Relaxed structures: Cmcm InI(010) on Pm-3m BaZrO3(100)

4 cells of InI(010) on 5 of BaZrO3(100), with [100] along [012]; the film is strained by −0.4% and −3.3% in the plane and +1.6% along its normal. The learned potential PET-MAD placed the film on the substrate, for up to three pairs of terminations. DFT then relaxed up to 6 Å on each side of the interface, with the rest of the substrate held and the rest of the film rigid, and the same atoms of each slab alone.

The interface (25 Ba, 32 I, 32 In, 75 O and 25 Zr atoms), relaxed in r2SCAN+rVV10:
189
Lattice="4.1947 8.3894 0 -8.3894 4.1947 0 0 0 57.6" pbc="T T F"
O -2.106 2.092 6.502
O -6.301 6.287 6.502
O -2.106 6.287 6.502
O 2.089 6.287 6.502
O -2.106 10.481 6.502
Ba -8.383 4.197 6.652
Ba -4.188 4.197 6.652
Ba 0.007 4.197 6.652
Ba -4.188 8.392 6.652
Ba 0.007 8.392 6.652
Zr -2.097 2.097 8.543
Zr -6.291 6.291 8.543
Zr -2.097 6.291 8.543
Zr 2.098 6.291 8.543
Zr -2.097 10.486 8.543
O -0.001 2.091 8.569
O -6.294 4.192 8.569
O -2.1 4.192 8.569
O 2.095 4.192 8.569
O -4.196 6.285 8.569
O -0.001 6.285 8.569
O -2.1 8.387 8.569
O 2.095 8.387 8.569
O -4.196 10.48 8.569
O -0.001 10.48 8.569
Ba 0 -0.001 10.717
O -2.098 2.096 10.694
Ba -4.195 4.194 10.717
Ba 0 4.194 10.717
O -6.293 6.29 10.694
O -2.098 6.29 10.694
O 2.097 6.29 10.694
Ba -4.194 8.389 10.717
Ba 0 8.389 10.717
O -2.098 10.485 10.694
O -4.195 2.097 12.783
Zr -2.097 2.097 12.783
O 0 2.097 12.783
O -6.292 4.195 12.783
O -2.097 4.195 12.783
O 2.097 4.195 12.783
Zr -6.292 6.292 12.783
O -4.195 6.292 12.783
Zr -2.097 6.292 12.783
O 0 6.292 12.783
Zr 2.097 6.292 12.783
O -2.097 8.389 12.783
O 2.097 8.389 12.783
O -4.195 10.487 12.783
Zr -2.097 10.487 12.783
Ba 0 0 14.881
O -2.097 2.097 14.881
Ba -4.195 4.195 14.881
Ba 0 4.195 14.881
O -6.292 6.292 14.881
O -2.097 6.292 14.881
O 2.097 6.292 14.881
Ba -4.195 8.389 14.881
Ba 0 8.389 14.881
O -2.097 10.487 14.881
O -4.195 2.097 16.978
Zr -2.097 2.097 16.978
O 0 2.097 16.978
O -6.292 4.195 16.978
O -2.097 4.195 16.978
O 2.097 4.195 16.978
Zr -6.292 6.292 16.978
O -4.195 6.292 16.978
Zr -2.097 6.292 16.978
O 0 6.292 16.978
Zr 2.097 6.292 16.978
O -2.097 8.389 16.978
O 2.097 8.389 16.978
O -4.195 10.487 16.978
Zr -2.097 10.487 16.978
Ba 0 0 19.076
O -2.097 2.097 19.076
Ba -4.195 4.195 19.076
Ba 0 4.195 19.076
O -6.292 6.292 19.076
O -2.097 6.292 19.076
O 2.097 6.292 19.076
Ba -4.195 8.389 19.076
Ba 0 8.389 19.076
O -2.097 10.487 19.076
Zr -2.096 2.099 21.147
O -6.293 4.197 21.122
O -0.002 6.295 21.132
O -4.191 2.096 21.163
O -0.001 2.106 21.162
O -2.106 4.195 21.162
Zr -6.293 6.29 21.161
O -4.198 6.296 21.167
Zr -2.094 6.294 21.157
Zr 2.094 6.295 21.161
O -6.292 8.384 21.179
O -2.097 8.399 21.177
O 2.109 8.395 21.156
O -4.192 10.486 21.175
Zr -2.097 10.493 21.163
O 2.053 6.303 23.247
O -2.088 2.096 23.281
Ba -8.385 4.199 23.308
Ba -4.201 4.199 23.293
Ba 0.012 4.201 23.326
O -6.31 6.199 23.297
O -2.076 6.298 23.255
Ba -4.196 8.39 23.31
Ba -0.012 8.397 23.326
O -2.065 10.589 23.292
O -4.208 10.535 25.148
O -2.126 4.192 25.23
O -4.174 6.238 25.23
O 0.001 6.292 25.233
O -6.271 8.389 25.169
O -2.102 8.408 25.187
O 2.113 8.397 25.224
Zr -2.09 2.086 25.257
O 0.012 2.068 25.345
O -4.195 2.153 25.335
Zr -6.253 6.345 25.313
Zr -2.069 6.286 25.267
Zr 2.085 6.314 25.267
Zr -2.164 10.455 25.309
O -6.213 4.201 25.561
In -4.228 3.959 27.145
In -0.072 0.616 27.721
In 1.857 5.42 28.286
In -2.038 7.339 28.274
I -5.636 6.644 28.49
I -2.859 10.341 28.462
I -0.894 4.098 28.74
I 0.795 8.688 28.706
I -4.241 3.392 31.241
I -0.041 1.017 31.258
I 2.129 5.456 31.286
I -2.212 7.352 31.294
In -1.108 4.188 31.888
In 0.993 8.64 31.861
In -5.372 6.314 31.995
In -3.062 10.67 31.985
In 1.011 3.271 34.41
In -3.184 5.368 34.41
In 3.108 7.466 34.41
In -1.087 9.563 34.41
I -2.135 2.221 35.054
I -6.329 4.318 35.054
I -0.037 6.416 35.054
I -4.232 8.513 35.054
I 1.012 3.271 37.659
I -3.183 5.368 37.659
I 3.11 7.466 37.659
I -1.085 9.563 37.659
In -2.135 2.22 38.306
In -6.329 4.318 38.306
In -0.037 6.415 38.306
In -4.232 8.512 38.306
In -0.038 1.174 40.825
In -4.233 3.271 40.825
In 2.06 5.368 40.825
In -2.135 7.466 40.825
I -1.086 4.318 41.469
I -5.281 6.416 41.469
I 1.011 8.513 41.469
I -3.183 10.61 41.469
I -0.036 1.174 44.073
I -4.231 3.271 44.073
I 2.061 5.368 44.073
I -2.134 7.466 44.073
In -1.086 4.318 44.72
In -5.281 6.415 44.72
In 1.011 8.512 44.72
In -3.183 10.61 44.72
In 1.002 3.266 47.213
In -3.192 5.363 47.213
In 3.1 7.461 47.213
In -1.095 9.558 47.213
I -2.135 2.223 47.87
I -6.329 4.321 47.87
I -0.037 6.418 47.87
I -4.232 8.515 47.87
I 1.005 3.261 50.451
I -3.189 5.358 50.451
I 3.103 7.456 50.451
I -1.092 9.553 50.451
In -2.143 2.206 51.117
In -6.337 4.303 51.117
In -0.045 6.401 51.117
In -4.24 8.498 51.117

The strained slab of Cmcm InI(010) alone (32 I and 32 In atoms), relaxed in r2SCAN+rVV10:
64
Lattice="4.1947 8.3894 0 -8.3894 4.1947 0 0 0 38.4" pbc="T T F"
In -0.042 1.192 7.649
In -4.232 3.29 7.646
In -2.141 7.49 7.647
In 2.054 5.383 7.651
I -1.077 4.348 8.306
I -5.28 6.442 8.305
I 1.011 8.543 8.307
I -3.18 10.644 8.312
I -0.034 1.21 10.892
I -4.223 3.302 10.895
I 2.073 5.402 10.894
I -2.127 7.5 10.89
In -1.079 4.353 11.546
In -5.276 6.449 11.546
In 1.018 8.548 11.547
In -3.177 10.646 11.547
In 1.021 3.304 14.048
In -3.173 5.401 14.048
In 3.119 7.498 14.048
In -1.076 9.596 14.048
I -2.124 2.254 14.691
I -6.319 4.351 14.691
I -0.027 6.448 14.691
I -4.222 8.546 14.691
I 1.023 3.304 17.296
I -3.172 5.401 17.296
I 3.12 7.498 17.296
I -1.075 9.596 17.296
In -2.124 2.253 17.943
In -6.319 4.35 17.943
In -0.027 6.448 17.943
In -4.222 8.545 17.943
In -0.027 1.206 20.462
In -4.222 3.304 20.462
In 2.07 5.401 20.462
In -2.125 7.498 20.462
I -1.075 4.351 21.106
I -5.27 6.448 21.106
I 1.022 8.546 21.106
I -3.173 10.643 21.106
I -0.026 1.206 23.71
I -4.221 3.304 23.71
I 2.071 5.401 23.71
I -2.123 7.498 23.71
In -1.075 4.35 24.357
In -5.27 6.448 24.357
In 1.022 8.545 24.357
In -3.173 10.642 24.357
In 1.013 3.298 26.849
In -3.182 5.396 26.849
In 3.11 7.493 26.849
In -1.084 9.591 26.849
I -2.124 2.256 27.507
I -6.319 4.353 27.507
I -0.027 6.451 27.507
I -4.221 8.548 27.507
I 1.016 3.293 30.088
I -3.179 5.391 30.088
I 3.113 7.488 30.088
I -1.081 9.586 30.088
In -2.132 2.239 30.754
In -6.327 4.336 30.754
In -0.035 6.433 30.754
In -4.23 8.531 30.754

The interface (25 Ba, 32 I, 32 In, 75 O and 25 Zr atoms), relaxed in r2SCAN+rVV10:
189
Lattice="4.1947 8.3894 0 -8.3894 4.1947 0 0 0 60.48" pbc="T T F"
Zr -2.099 2.093 7.928
O 0.002 2.095 7.9
O -6.289 4.192 7.901
O -2.094 4.192 7.901
Zr -6.294 6.288 7.928
O -4.192 6.289 7.9
Zr -2.099 6.288 7.928
O 0.002 6.289 7.9
Zr 2.096 6.288 7.928
O -6.289 8.387 7.901
O -2.094 8.387 7.901
O 2.101 8.387 7.901
O -4.192 10.484 7.9
Zr -2.099 10.483 7.928
O 0.002 10.484 7.9
Ba -4.197 4.192 9.835
Ba -0.002 4.192 9.835
Ba -4.197 8.387 9.835
Ba -0.002 8.387 9.835
Ba 4.193 8.387 9.835
O -2.095 2.096 9.91
O -6.29 6.29 9.91
O -2.095 6.29 9.91
O 2.1 6.291 9.91
O -2.095 10.485 9.91
Zr -2.1 2.096 12.03
O 0.001 2.095 12.021
O -6.289 4.194 12.022
O -2.094 4.194 12.022
Zr -6.294 6.291 12.03
O -4.193 6.289 12.021
Zr -2.1 6.291 12.03
O 0.001 6.289 12.021
Zr 2.095 6.291 12.03
O -6.289 8.388 12.022
O -2.094 8.388 12.022
O 2.1 8.388 12.022
O -4.193 10.484 12.021
Zr -2.1 10.486 12.03
O 0.001 10.484 12.021
Ba 0 0 14.105
O -2.097 2.097 14.105
Ba -4.195 4.195 14.105
Ba 0 4.195 14.105
O -6.292 6.292 14.105
O -2.097 6.292 14.105
O 2.097 6.292 14.105
Ba -4.195 8.389 14.105
Ba 0 8.389 14.105
O -2.097 10.487 14.105
O -4.195 2.097 16.203
Zr -2.097 2.097 16.203
O 0 2.097 16.203
O -6.292 4.195 16.203
O -2.097 4.195 16.203
O 2.097 4.195 16.203
Zr -6.292 6.292 16.203
O -4.195 6.292 16.203
Zr -2.097 6.292 16.203
O 0 6.292 16.203
Zr 2.097 6.292 16.203
O -2.097 8.389 16.203
O 2.097 8.389 16.203
O -4.195 10.487 16.203
Zr -2.097 10.487 16.203
Ba 0 0 18.3
O -2.097 2.097 18.3
Ba -4.195 4.195 18.3
Ba 0 4.195 18.3
O -6.292 6.292 18.3
O -2.097 6.292 18.3
O 2.097 6.292 18.3
Ba -4.195 8.389 18.3
Ba 0 8.389 18.3
O -2.097 10.487 18.3
O -4.195 2.097 20.397
Zr -2.097 2.097 20.397
O 0 2.097 20.397
O -6.292 4.195 20.397
O -2.097 4.195 20.397
O 2.097 4.195 20.397
Zr -6.292 6.292 20.397
O -4.195 6.292 20.397
Zr -2.097 6.292 20.397
O 0 6.292 20.397
Zr 2.097 6.292 20.397
O -2.097 8.389 20.397
O 2.097 8.389 20.397
O -4.195 10.487 20.397
Zr -2.097 10.487 20.397
Ba -0.005 0.013 22.466
O -2.114 2.051 22.472
Ba -4.191 4.193 22.473
Ba -0.006 4.198 22.474
O -6.29 6.292 22.458
O -2.079 6.338 22.472
O 2.129 6.31 22.527
Ba -4.191 8.378 22.465
Ba 0 8.39 22.479
O -2.128 10.467 22.527
O 0.007 2.079 24.509
O -2.097 4.195 24.501
O -4.2 6.311 24.51
Zr -2.096 2.098 24.616
O -6.292 4.187 24.571
O 2.099 4.202 24.574
Zr -6.294 6.294 24.572
Zr -2.101 6.295 24.614
O 0.007 6.314 24.617
Zr 2.116 6.293 24.645
Zr -2.117 10.488 24.645
O -0.007 10.466 24.62
O -2.093 8.407 24.68
O 2.093 8.373 24.679
O -4.195 10.486 24.756
Ba 0.115 0.246 26.598
O -1.98 2.176 26.616
Ba -4.142 4.154 26.561
Ba -0.071 4.249 26.566
O -2.203 6.21 26.617
O -6.284 6.285 26.605
Ba -4.314 8.152 26.596
Ba -0.001 8.39 26.571
O 1.95 6.163 26.779
O -1.95 10.615 26.778
In 2.369 6.782 28.88
In -2.357 9.994 28.882
In -0.376 2.847 29.808
In -3.786 5.537 29.805
I -3.539 2 29.924
I -0.633 6.387 29.927
I -6.972 4.393 30.144
I -5.589 8.186 30.146
I 2.267 7.382 32.688
I -2.245 9.388 32.69
I -0.165 3.101 32.835
I -4.005 5.283 32.834
In -3.302 1.959 33.309
In -0.872 6.425 33.317
In -7.328 4.096 33.435
In -5.234 8.482 33.436
In -1.035 1.048 35.879
In -5.23 3.146 35.879
In 1.062 5.243 35.879
In -3.132 7.341 35.879
I -2.083 4.193 36.523
I -6.278 6.29 36.523
I 0.014 8.388 36.523
I -4.181 10.485 36.523
I -1.034 1.048 39.127
I -5.228 3.146 39.127
I 1.064 5.243 39.127
I -3.131 7.34 39.127
In -2.083 4.193 39.775
In -6.278 6.29 39.775
In 0.014 8.387 39.775
In -4.18 10.485 39.775
In 0.014 3.146 42.293
In -4.181 5.243 42.293
In 2.111 7.341 42.293
In -2.084 9.438 42.293
I -3.132 2.096 42.937
I -7.327 4.193 42.937
I -1.035 6.29 42.937
I -5.229 8.388 42.937
I 0.015 3.146 45.542
I -4.18 5.243 45.542
I 2.112 7.34 45.542
I -2.082 9.438 45.542
In -3.132 2.095 46.189
In -7.327 4.192 46.189
In -1.034 6.29 46.189
In -5.229 8.387 46.189
In -1.043 1.043 48.681
In -5.238 3.141 48.681
In 1.054 5.238 48.681
In -3.141 7.335 48.681
I -2.083 4.195 49.338
I -6.278 6.293 49.338
I 0.014 8.39 49.338
I -4.18 10.488 49.338
I -1.04 1.038 51.92
I -5.235 3.136 51.92
I 1.057 5.233 51.92
I -3.138 7.33 51.92
In -2.091 4.178 52.586
In -6.286 6.276 52.586
In 0.006 8.373 52.586
In -4.189 10.47 52.586
